Relaxed crystal structures

K2SnTe3 (P-1), relaxed in r2SCAN+rVV10:
{"group": "P-1", "cell": {"a": 7.172, "b": 6.869, "c": 10.616, "alpha": 81.02, "beta": 63.35, "gamma": 75.51}, "sites": [["K", "2i", 0.3011, 0.3658, 0.1586], ["K", "2i", 0.2619, -0.2265, 0.5436], ["Sn", "2i", 0.2138, 0.1251, 0.84], ["Te", "2i", 0.8612, 0.2781, 0.0917], ["Te", "2i", 0.1515, 0.2861, 0.6045], ["Te", "2i", 0.6026, 0.1618, 0.8043]]}
